Relaxed surfaces of LaC6 (P63/mmc)

Miller indices refer to the conventional cell with roughly a = 4.3 Å, c = 9.2 Å. A slab's termination, or an adsorbate's site, needn't be the most stable one. Unless it was free, the lattice is the bulk crystal's, which may come from another functional.

A (21-31) slab (96 C and 16 La atoms), relaxed in r2SCAN+rVV10 with the first 47 atoms held:
112
Lattice="10.5204 0 0 -4.4274 10.527 0 0 0 27.9866" pbc="T T F"
C 2.899 4.463 11.781
C 1.423 7.972 11.78
C 9.34 1.569 12.012
C 6.388 8.587 12.013
La 6.562 1.875 12.13
C 3.785 2.181 12.245
C 2.308 5.691 12.247
La -0.469 5.997 12.363
C 7.274 6.303 12.48
C 5.798 9.812 12.479
C 3.194 3.409 12.711
C 0.242 10.427 12.712
C 8.159 4.021 12.944
C 6.683 7.531 12.946
C 4.08 1.125 13.178
C 1.128 8.143 13.179
C 9.044 1.74 13.411
C 7.569 5.249 13.41
La 4.791 5.555 13.527
C 2.014 5.861 13.643
C 0.537 9.371 13.645
La -2.24 9.677 13.76
C 8.455 2.965 13.876
C 5.503 9.983 13.877
C 2.898 3.58 14.11
C 1.423 7.089 14.109
C 9.34 0.683 14.344
C 6.388 7.701 14.342
C 3.785 1.296 14.576
C 2.309 4.805 14.575
C 7.273 5.42 14.809
C 5.798 8.929 14.808
La 3.02 9.235 14.925
C 3.194 2.523 15.043
C 0.243 9.541 15.041
La 0.416 2.83 15.158
C 8.159 3.136 15.275
C 6.684 6.645 15.274
C 4.079 0.242 15.507
C 1.128 7.26 15.508
C 9.045 0.854 15.74
C 7.569 4.363 15.741
C 2.014 4.976 15.974
C 0.538 8.485 15.973
C 8.454 2.082 16.206
C 5.502 9.1 16.207
La 5.677 2.387 16.323
La 0.85 5.978 7.746
La 0.003 10.359 8.145
C -1.732 8.712 8.542
La 1.847 2.617 8.552
C -1.305 6.252 8.69
C -2.442 9.856 8.904
C 2.07 7.672 8.98
C -0.5 3.905 9.078
C -2.018 7.409 9.1
C 0.04 1.499 9.449
C -1.352 5.023 9.435
C 2.869 5.288 9.407
C 1.459 8.855 9.458
La 5.405 5.139 9.568
C -0.641 2.687 9.847
C 3.923 3.116 9.926
C 2.373 6.573 9.903
C -3.493 9.749 9.891
C 0.101 0.356 10.269
C -2.875 7.364 10.254
C 4.746 0.812 10.392
C 3.139 4.255 10.377
C 8.322 4.973 10.633
C -3.555 8.551 10.682
La 3.871 8.759 10.773
C 1.149 9.037 10.844
C 4.129 2.019 10.851
C 9.179 2.682 11.119
C 7.659 6.178 11.091
C 2.021 6.745 11.305
C 0.54 10.274 11.311
C 10.012 0.375 11.567
C 8.498 3.865 11.554
C 2.874 2.696 16.427
C 1.471 6.223 16.461
C 6.224 6.732 16.648
C 4.846 10.295 16.663
C 3.752 0.417 16.879
C 2.367 3.952 16.894
C 7.12 4.468 17.123
C 5.556 7.95 17.104
C 3.155 1.639 17.358
La -1.531 6.424 17.362
C 0.417 8.741 17.375
C 6.369 5.636 17.548
C 7.95 2.188 17.598
C -0.231 9.946 17.81
C 1.428 6.46 17.897
C 4.127 10.306 17.92
C 7.256 3.367 18.048
C 7.814 0.951 18.323
C 2.468 4.253 18.304
C 0.652 7.67 18.34
C 4.895 7.949 18.391
C 3.071 1.905 18.786
C 2.131 5.587 18.774
C 4.167 9.108 18.787
La -3.605 9.817 18.778
C -0.957 10.004 19.092
C 3.027 3.278 19.218
C -0.512 7.584 19.239
La 4.643 5.43 19.408
C -1.41 8.603 19.422
La 1.951 9.918 19.493
C 2.915 0.671 19.554

A (21-33) slab (96 C and 16 La atoms), relaxed in r2SCAN+rVV10 with the first 47 atoms held:
112
Lattice="10.5204 0 0 -0.8855 11.3857 0 0 0 26.1949" pbc="T T F"
C 4.079 1.682 11.051
C 3.785 5.477 11.05
La 6.562 2.965 11.158
C 9.34 0.453 11.265
C 9.044 4.249 11.267
La 1.302 1.738 11.374
C 3.785 3.021 11.481
C 3.194 10.611 11.482
C 9.045 1.795 11.696
C 8.454 9.386 11.697
C 3.784 0.567 11.913
C 3.194 8.157 11.911
C 8.454 6.929 12.128
C 8.159 10.725 12.127
C 3.194 5.704 12.343
C 2.899 9.499 12.342
La 5.677 6.987 12.451
C 8.455 4.476 12.558
C 8.159 8.271 12.559
La 0.416 5.76 12.666
C 3.194 3.248 12.774
C 2.899 7.043 12.773
C 8.454 2.022 12.989
C 8.159 5.817 12.989
C 3.194 0.794 13.204
C 2.898 4.589 13.205
C 8.159 3.361 13.42
C 7.569 10.952 13.421
C 2.899 2.135 13.635
C 2.308 9.726 13.636
La 4.791 11.009 13.743
C 7.569 8.498 13.85
C 8.159 0.907 13.852
La -0.469 9.782 13.958
C 2.308 7.27 14.067
C 2.014 11.065 14.066
C 7.569 6.044 14.282
C 7.274 9.839 14.281
C 2.309 4.816 14.496
C 2.013 8.611 14.498
C 7.569 3.588 14.713
C 7.274 7.383 14.712
C 2.308 2.362 14.928
C 2.014 6.157 14.927
La 4.791 3.645 15.035
C 7.569 1.134 15.142
C 7.273 4.929 15.144
C -0.375 8.71 7.958
C 9.555 9.869 8.188
La 7.856 6.027 8.324
La 2.486 4.94 8.531
C 0.468 6.372 8.72
La 6.89 11.091 8.651
C -0.342 7.57 8.799
C 6.05 7.568 8.829
C 5.638 5.062 8.875
C 5.324 2.567 9.033
C 5.649 8.876 9.133
C -0.024 1.378 9.2
C 0.421 3.851 9.173
C 5.276 6.398 9.289
C 4.929 3.904 9.408
C -0.034 5.202 9.486
C 5.475 0.172 9.62
C 10.172 2.711 9.626
C 9.382 10.284 9.568
C 4.861 1.457 9.825
C 10.01 0.276 9.988
C 9.357 7.815 10.009
La 1.35 9.048 10.011
C 4.529 9.09 10.017
C 4.205 6.617 10.241
C 9.072 9.161 10.427
C 4.104 10.437 10.365
C 9.432 5.38 10.454
C 4.11 4.135 10.616
C 3.905 7.964 10.676
C 9.344 2.915 10.822
C 9.031 6.711 10.847
La 10.021 2.389 15.189
C 2.002 3.704 15.37
C 1.425 11.29 15.365
C 6.612 10.046 15.528
C 7.256 2.476 15.586
C 1.313 8.806 15.738
C 1.962 1.245 15.784
C 7.123 0.001 15.918
C 1.095 6.334 16.031
C 6.657 7.594 16.004
C 0.988 10.148 16.162
C 6.195 8.936 16.349
C 6.578 5.147 16.406
C 0.671 7.685 16.376
C 1.196 3.922 16.574
La 4.035 7.1 16.727
C 6.463 2.704 16.806
C 0.603 5.219 16.774
C 6.119 0.225 16.936
C 6.363 6.511 16.88
C 1.109 1.472 16.975
C -0.109 10.362 17.089
C 6.135 4.04 17.221
C 5.737 1.566 17.32
C -0.452 7.885 17.254
C 0.714 2.812 17.354
C 5.177 9.15 17.362
C 0.378 0.314 17.474
C 9.645 9.191 17.548
C 4.638 10.426 17.599
La 8.835 5.669 17.693
La 3.591 0.559 17.856
La 7.791 10.724 17.981

A (10-11) slab (36 C and 6 La atoms), relaxed in r2SCAN+rVV10 with the first 14 atoms held:
42
Lattice="4.3164 0 0 2.1582 10.2966 0 0 0 25.5095" pbc="T T F"
C 2.877 8.94 11.303
C 5.756 8.94 11.303
C 1.438 3.565 11.883
C 2.878 3.565 11.883
C 3.597 8.487 12.465
C 5.036 8.487 12.465
La 4.316 5.8 12.754
C 0.718 3.113 13.045
C 3.598 3.113 13.045
La 4.316 0.425 13.335
C 2.878 8.035 13.624
C 5.755 8.035 13.624
C 1.438 2.66 14.206
C 2.878 2.66 14.206
C 3.653 10.145 7.845
C 4.98 10.145 7.845
La 2.158 7.751 8.04
C 3.616 5.867 8.948
C 5.017 5.867 8.948
C 2.879 10.069 9.07
C 5.754 10.069 9.07
La 2.158 1.887 9.792
C 1.435 4.946 9.79
C 2.881 4.946 9.79
C 3.596 9.487 10.198
C 5.036 9.487 10.198
C 3.591 4.131 10.753
C 5.042 4.131 10.753
C 3.589 7.413 14.719
C 5.044 7.413 14.719
C 0.729 2.022 15.298
C 3.587 2.022 15.298
C 1.436 6.509 15.599
C 2.881 6.509 15.599
C 1.437 1.025 16.09
C 2.879 1.025 16.09
C 3.609 5.575 16.433
C 5.024 5.575 16.433
C 0.702 0.035 16.844
C 3.615 0.035 16.844
La 2.158 3.64 17.003
La 4.316 8.318 17.212

A (11-22) slab (72 C and 12 La atoms), relaxed in r2SCAN+rVV10 with the first 28 atoms held:
84
Lattice="7.4762 0 0 0 10.5204 0 0 0 26.1388" pbc="T T F"
C 1.247 2.308 11.758
C 3.738 2.309 11.756
C 6.229 2.308 11.758
C 0 7.569 11.756
C 2.491 7.569 11.758
C 4.985 7.569 11.758
La 4.984 4.791 12.085
La 6.23 10.051 12.085
C 0 2.013 12.414
C 2.491 2.014 12.413
C 4.985 2.014 12.413
C 1.247 7.274 12.413
C 3.738 7.273 12.414
C 6.229 7.274 12.413
C 0 1.423 13.725
C 2.491 1.423 13.726
C 4.985 1.423 13.726
C 1.247 6.683 13.726
C 3.738 6.684 13.725
C 6.229 6.683 13.726
La 1.246 3.906 14.053
La 2.492 9.166 14.053
C 1.247 1.128 14.381
C 3.738 1.128 14.382
C 6.229 1.128 14.381
C 0 6.388 14.382
C 2.491 6.388 14.381
C 4.985 6.388 14.381
La 6.249 1.524 7.826
La 4.965 6.784 7.826
C 1.258 4.487 7.999
C 2.48 9.747 7.999
C 3.725 4.731 8.25
C 6.242 4.686 8.196
C 4.973 9.946 8.196
C 0.013 9.991 8.25
C 0.006 4.032 8.558
C 2.499 4.044 8.564
C 1.239 9.304 8.564
C 3.732 9.292 8.558
C 4.987 4.219 8.762
C 6.227 9.479 8.762
C 0 3.194 9.773
C 2.497 3.228 9.786
C 4.987 3.223 9.816
C 1.241 8.488 9.786
C 3.738 8.454 9.773
C 6.227 8.483 9.816
La 2.502 0.487 10.081
La 1.236 5.747 10.081
C 1.25 2.907 10.434
C 6.239 2.869 10.435
C 4.975 8.129 10.435
C 2.488 8.167 10.434
C 3.734 2.917 10.457
C 0.005 8.177 10.457
C 3.743 0.519 15.682
C 6.226 0.529 15.705
C 1.237 0.567 15.704
C 2.501 5.828 15.704
C 4.988 5.789 15.705
C 7.472 5.779 15.682
La 4.974 2.949 16.058
La 6.24 8.21 16.058
C 2.489 0.214 16.323
C 1.249 5.474 16.323
C 0 0.242 16.366
C 4.979 0.208 16.353
C 3.738 5.503 16.366
C 6.235 5.469 16.353
C 1.249 4.478 17.377
C 2.489 9.738 17.377
C 3.744 4.665 17.581
C 6.237 4.653 17.575
C 4.977 9.913 17.575
C 7.47 9.925 17.581
C 2.504 4.011 17.943
C 7.463 3.966 17.889
C 3.751 9.226 17.889
C 1.235 9.271 17.943
C 4.996 4.209 18.139
C 6.218 9.47 18.139
La 1.227 1.913 18.312
La 2.511 7.173 18.312

A (10-11) slab (72 C and 12 La atoms), relaxed in r2SCAN+rVV10 with the first 32 atoms held:
84
Lattice="4.3164 0 0 0 20.5932 0 0 0 26.0892" pbc="T T F"
C 1.44 8.94 11.303
C 2.877 8.94 11.303
C 0.718 19.236 11.303
C 3.598 19.236 11.303
C 1.438 3.565 11.883
C 2.878 3.565 11.883
C 0.72 13.862 11.883
C 3.597 13.862 11.883
C 0.72 8.487 12.465
C 3.597 8.487 12.465
C 1.438 18.783 12.465
C 2.878 18.783 12.465
La 0 5.8 12.754
La 2.158 16.097 12.754
C 0.718 3.113 13.045
C 3.598 3.113 13.045
C 1.44 13.409 13.045
C 2.877 13.409 13.045
La 0 0.425 13.335
La 2.158 10.722 13.335
C 1.438 8.035 13.624
C 2.878 8.035 13.624
C 0.72 18.332 13.624
C 3.597 18.332 13.624
C 1.438 2.66 14.206
C 2.878 2.66 14.206
C 0.72 12.957 14.206
C 3.597 12.957 14.206
C 0.718 7.582 14.786
C 3.598 7.582 14.786
C 1.44 17.879 14.786
C 2.877 17.879 14.786
C 1.495 20.417 7.827
C 2.822 20.417 7.827
La 0 18.01 8.034
La 2.158 7.931 8.42
C 1.458 16.11 8.88
C 2.858 16.11 8.88
C 0.721 20.328 9.052
C 3.596 20.328 9.052
C 0.694 6.046 9.173
C 3.623 6.046 9.173
C 1.454 10.359 9.227
C 2.862 10.359 9.227
La 0 12.254 9.689
C 0.723 15.244 9.782
C 3.594 15.244 9.782
La 2.158 1.806 9.854
C 1.44 5.023 9.87
C 2.876 5.023 9.87
C 0.726 9.559 10.202
C 3.59 9.559 10.202
C 1.439 19.737 10.174
C 2.877 19.737 10.174
C 0.723 4.134 10.761
C 3.593 4.134 10.761
C 1.435 14.46 10.77
C 2.882 14.46 10.77
C 0.723 2.091 15.329
C 3.593 2.091 15.329
C 1.435 12.359 15.319
C 2.882 12.359 15.319
C 1.439 7.081 15.915
C 2.877 7.081 15.915
C 0.726 17.259 15.887
C 3.59 17.259 15.887
C 1.44 1.203 16.22
C 2.876 1.203 16.22
La 2.158 4.419 16.235
C 0.723 11.575 16.308
C 3.594 11.575 16.308
La 0 14.565 16.4
C 0.694 0.179 16.917
C 3.623 0.179 16.917
C 1.454 16.46 16.862
C 2.862 16.46 16.862
C 0.721 6.491 17.037
C 3.596 6.491 17.037
C 1.458 10.708 17.209
C 2.858 10.708 17.209
La 2.158 18.887 17.669
La 0 8.808 18.056
C 1.495 6.402 18.262
C 2.822 6.402 18.262

A (11-21) slab (60 C and 10 La atoms), relaxed in r2SCAN+rVV10 with the first 25 atoms held:
70
Lattice="7.4762 0 0 3.7381 9.8338 0 0 0 26.1665" pbc="T T F"
La 4.984 6.073 11.153
C 3.738 3.575 11.327
C 6.229 3.575 11.329
C 8.723 3.575 11.329
C 2.491 3.417 12.03
C 4.985 3.417 12.03
C 7.476 3.417 12.031
La 6.23 0.919 12.206
C 3.738 8.255 12.38
C 6.229 8.255 12.382
C 8.723 8.255 12.382
C 4.985 8.097 13.083
C 7.476 8.097 13.084
C 9.967 8.097 13.083
La 8.722 5.599 13.258
C 2.491 3.101 13.434
C 4.985 3.101 13.434
C 7.476 3.101 13.433
C 1.247 2.943 14.135
C 3.738 2.943 14.137
C 6.229 2.943 14.135
La 2.492 0.445 14.311
C 4.985 7.781 14.487
C 7.476 7.782 14.486
C 9.967 7.781 14.487
La 1.401 2.428 7.521
La 5.32 2.744 7.622
C 7.489 4.403 7.793
C 2.537 0.515 8.646
C 5.006 0.54 8.69
C 7.477 0.602 8.675
La 8.694 6.237 8.814
C 3.76 0.049 9.194
C 1.268 0.099 9.18
C 6.246 0.063 9.198
C 7.464 4.04 9.192
C 2.497 4.103 9.217
C 4.966 4.278 9.301
C 8.732 3.851 9.916
C 3.723 3.959 9.941
C 6.209 3.944 9.95
C 9.981 8.933 10.311
C 7.487 9.035 10.373
C 5 9.084 10.381
C 8.726 8.65 10.983
C 3.755 8.68 10.993
C 6.236 8.766 11.023
C 3.74 7.506 15.145
C 6.231 7.531 15.162
C 8.727 7.525 15.184
C 6.216 2.532 15.494
C 1.233 2.69 15.548
C 3.717 2.63 15.556
C 4.977 2.225 16.161
C 7.458 2.491 16.218
C 2.455 2.747 16.306
C 8.723 6.857 16.474
C 3.768 6.964 16.481
C 6.239 7.024 16.519
La 10.015 9.331 16.987
C 7.467 6.623 17.137
C 2.538 6.597 17.154
C 4.999 6.798 17.19
C 5.097 1.601 17.446
La 4.504 4.468 17.404
C 7.41 2.433 17.653
C 2.264 3.217 17.673
C 6.277 1.706 18.166
C 8.509 3.062 18.305
La 8.682 5.382 18.83

A (10-16) slab (96 C and 16 La atoms), relaxed in r2SCAN+rVV10 with the first 46 atoms held:
112
Lattice="4.3164 0 0 0 24.3945 0 0 0 26.9119" pbc="T T F"
C 1.44 3.773 11.251
C 2.877 3.773 11.251
C 0.718 15.971 11.251
C 3.598 15.971 11.251
La 2.158 21.496 11.496
C 0.72 2.627 11.741
C 3.597 2.627 11.741
C 1.438 14.824 11.741
C 2.878 14.824 11.741
C 1.438 1.483 12.23
C 2.878 1.483 12.23
C 0.72 13.68 12.23
C 3.597 13.68 12.23
La 0 7.008 12.476
C 0.718 0.336 12.721
C 3.598 0.336 12.721
C 1.44 12.534 12.721
C 2.877 12.534 12.721
La 0 18.059 12.966
C 0.72 11.387 13.211
C 3.597 11.387 13.211
C 1.438 23.584 13.211
C 2.878 23.584 13.211
C 1.438 10.243 13.701
C 2.878 10.243 13.701
C 0.72 22.44 13.701
C 3.597 22.44 13.701
La 2.158 3.571 13.946
C 0.718 9.097 14.191
C 3.598 9.097 14.191
C 1.44 21.294 14.191
C 2.877 21.294 14.191
La 2.158 14.623 14.436
C 1.438 7.95 14.681
C 2.878 7.95 14.681
C 0.72 20.148 14.681
C 3.597 20.148 14.681
C 0.72 6.806 15.171
C 3.597 6.806 15.171
C 1.438 19.004 15.171
C 2.878 19.004 15.171
La 0 0.134 15.416
C 1.44 5.66 15.661
C 2.877 5.66 15.661
C 0.718 17.857 15.661
C 3.598 17.857 15.661
C 1.468 24.091 8.105
C 2.849 24.091 8.105
La 2.158 2.076 8.187
La 2.158 17.4 8.152
C 0.721 22.878 8.278
C 3.596 22.878 8.278
C 1.435 10.582 8.434
C 2.881 10.582 8.434
C 0.717 9.362 8.677
C 3.599 9.362 8.677
C 0.699 11.764 8.724
C 3.618 11.764 8.724
C 1.441 21.698 8.707
C 2.875 21.698 8.707
C 1.443 8.218 9.131
C 2.873 8.218 9.131
C 0.719 20.554 9.195
C 3.598 20.554 9.195
La 0 13.977 9.443
C 0.716 7.103 9.652
C 3.601 7.103 9.652
C 1.435 19.421 9.725
C 2.882 19.421 9.725
La 0 0.285 10.149
C 1.439 5.999 10.196
C 2.877 5.999 10.196
C 0.724 18.27 10.243
C 3.592 18.27 10.243
C 0.716 4.89 10.723
C 3.601 4.89 10.723
C 1.435 17.11 10.731
C 2.881 17.11 10.731
La 2.158 10.52 10.956
La 0 11.111 15.956
C 0.723 4.52 16.181
C 3.593 4.52 16.181
C 1.443 16.741 16.189
C 2.874 16.741 16.189
C 1.434 3.36 16.669
C 2.882 3.36 16.669
C 0.719 15.632 16.716
C 3.597 15.632 16.716
La 2.158 21.345 16.763
C 0.723 2.21 17.186
C 3.593 2.21 17.186
C 1.443 14.528 17.26
C 2.874 14.528 17.26
La 2.158 7.654 17.469
C 1.439 1.076 17.717
C 2.877 1.076 17.717
C 0.715 13.412 17.781
C 3.601 13.412 17.781
C 1.46 9.867 18.188
C 2.857 9.867 18.188
C 1.441 12.268 18.235
C 2.875 12.268 18.235
C 0.717 24.327 18.205
C 3.6 24.327 18.205
C 0.723 11.048 18.478
C 3.593 11.048 18.478
C 1.438 23.147 18.634
C 2.879 23.147 18.634
La 0 19.554 18.725
La 0 4.23 18.76
C 0.69 21.934 18.807
C 3.626 21.934 18.807
